Relaxed crystal structures

InPS4 (I-4), relaxed in PBE:
{"group": "I-4", "cell": {"a": 5.862, "c": 9.146}, "sites": [["In", "2a", 0, 0, 0], ["P", "2c", 0, 0.5, 0.25], ["S", "8g", 0.1965, 0.2736, 0.3685]]}

SnPS3 (Pc), relaxed in PBE:
{"group": "Pn", "cell": {"a": 9.882, "b": 7.702, "c": 6.667, "beta": 90.15}, "sites": [["Sn", "2a", 0.277, 0.1003, 0.965], ["Sn", "2a", 0.7865, 0.3678, 0.0215], ["P", "2a", 0.0457, 0.1493, 0.4097], ["P", "2a", 0.9146, 0.3643, 0.5323], ["S", "2a", 0.2359, 0.2391, 0.3691], ["S", "2a", 0.7301, 0.2506, 0.5738], ["S", "2a", 0.9434, 0.0732, 0.1542], ["S", "2a", 0.001, 0.4532, 0.7909], ["S", "2a", 0.0291, 0.9525, 0.6139], ["S", "2a", 0.9216, 0.5508, 0.3134]]}

KSmP2S6 (P21), relaxed in PBE:
{"group": "P2_1", "cell": {"a": 10.336, "b": 7.491, "c": 6.595, "beta": 94.35}, "sites": [["Sm", "2a", 0.0028, 0.39, 0.7148], ["K", "2a", 0.4961, 0.6093, 0.7989], ["P", "2a", 0.8344, 0.4031, 0.1658], ["P", "2a", 0.7169, 0.6247, 0.2912], ["S", "2a", 0.0133, 0.519, 0.133], ["S", "2a", 0.5372, 0.5385, 0.3205], ["S", "2a", 0.7553, 0.3172, 0.894], ["S", "2a", 0.8349, 0.6919, 0.548], ["S", "2a", 0.8392, 0.2111, 0.3918], ["S", "2a", 0.7358, 0.8263, 0.0909]]}

KCaPS4 (P21), relaxed in PBE:
{"group": "P2_1", "cell": {"a": 6.551, "b": 6.719, "c": 8.716, "beta": 107.1}, "sites": [["K", "2a", 0.2606, 0.755, 0.0651], ["Ca", "2a", 0.2336, 0.7358, 0.5485], ["P", "2a", 0.2132, 0.2743, 0.3213], ["S", "2a", -0.0082, 0.5018, 0.2683], ["S", "2a", 0.0316, 0.0176, 0.2913], ["S", "2a", 0.4032, 0.2723, 0.1715], ["S", "2a", 0.3952, 0.3148, 0.5555]]}

CsCaPS4 (P21), relaxed in PBE:
{"group": "P2_1", "cell": {"a": 6.551, "b": 6.851, "c": 9.439, "beta": 108.17}, "sites": [["Cs", "2a", 0.27, 0.76, 0.0689], ["Ca", "2a", 0.235, 0.7331, 0.5432], ["P", "2a", 0.2054, 0.2732, 0.3338], ["S", "2a", -0.0151, 0.4985, 0.2855], ["S", "2a", 0.0242, 0.0206, 0.3084], ["S", "2a", 0.3923, 0.267, 0.1947], ["S", "2a", 0.3963, 0.3154, 0.5502]]}

CsSrPS4 (P21), relaxed in PBE:
{"group": "P2_1", "cell": {"a": 6.739, "b": 6.908, "c": 9.635, "beta": 108.51}, "sites": [["Cs", "2a", 0.273, 0.76, 0.0713], ["Sr", "2a", 0.2337, 0.7426, 0.5426], ["P", "2a", 0.1953, 0.2666, 0.3229], ["S", "2a", -0.0114, 0.4966, 0.2766], ["S", "2a", 0.0141, 0.0188, 0.2892], ["S", "2a", 0.3812, 0.2652, 0.1903], ["S", "2a", 0.3703, 0.2884, 0.541]]}

RbSrPS4 (P21), relaxed in PBE:
{"group": "P2_1", "cell": {"a": 6.742, "b": 6.806, "c": 9.256, "beta": 107.52}, "sites": [["Rb", "2a", 0.2675, 0.758, 0.0674], ["Sr", "2a", 0.2335, 0.7447, 0.5455], ["P", "2a", 0.2002, 0.2656, 0.3157], ["S", "2a", -0.0047, 0.4991, 0.2681], ["S", "2a", 0.018, 0.0156, 0.2792], ["S", "2a", 0.3893, 0.2654, 0.1785], ["S", "2a", 0.3682, 0.2841, 0.5421]]}

CsBaPS4 (P21/m), relaxed in PBE:
{"group": "P2_1/m", "cell": {"a": 6.83, "b": 6.908, "c": 9.926, "beta": 106.74}, "sites": [["Cs", "2e", 0.2152, 0.25, 0.4326], ["Ba", "2e", 0.2722, 0.25, 0.9647], ["P", "2e", 0.6846, 0.25, 0.8057], ["S", "2e", 0.8282, 0.25, 0.021], ["S", "2e", 0.8901, 0.25, 0.6906], ["S", "4f", 0.4989, 0.0093, 0.7625]]}

CsSrPS4 (P21/m), relaxed in PBE:
{"group": "P2_1/m", "cell": {"a": 6.733, "b": 6.865, "c": 9.64, "beta": 108.22}, "sites": [["Cs", "2e", 0.2737, 0.75, 0.0698], ["Sr", "2e", 0.2342, 0.75, 0.5426], ["P", "2e", 0.1948, 0.25, 0.3225], ["S", "4f", 0.0008, 0.0094, 0.2821], ["S", "2e", 0.383, 0.25, 0.1909], ["S", "2e", 0.3667, 0.25, 0.5409]]}

KCaPS4 (P21/m), relaxed in PBE:
{"group": "P2_1/m", "cell": {"a": 6.539, "b": 6.675, "c": 8.724, "beta": 107.04}, "sites": [["K", "2e", 0.26, 0.75, 0.0639], ["Ca", "2e", 0.2335, 0.75, 0.5494], ["P", "2e", 0.213, 0.25, 0.3214], ["S", "4f", 0.0099, 0.0059, 0.2791], ["S", "2e", 0.4034, 0.25, 0.1718], ["S", "2e", 0.3925, 0.25, 0.5576]]}
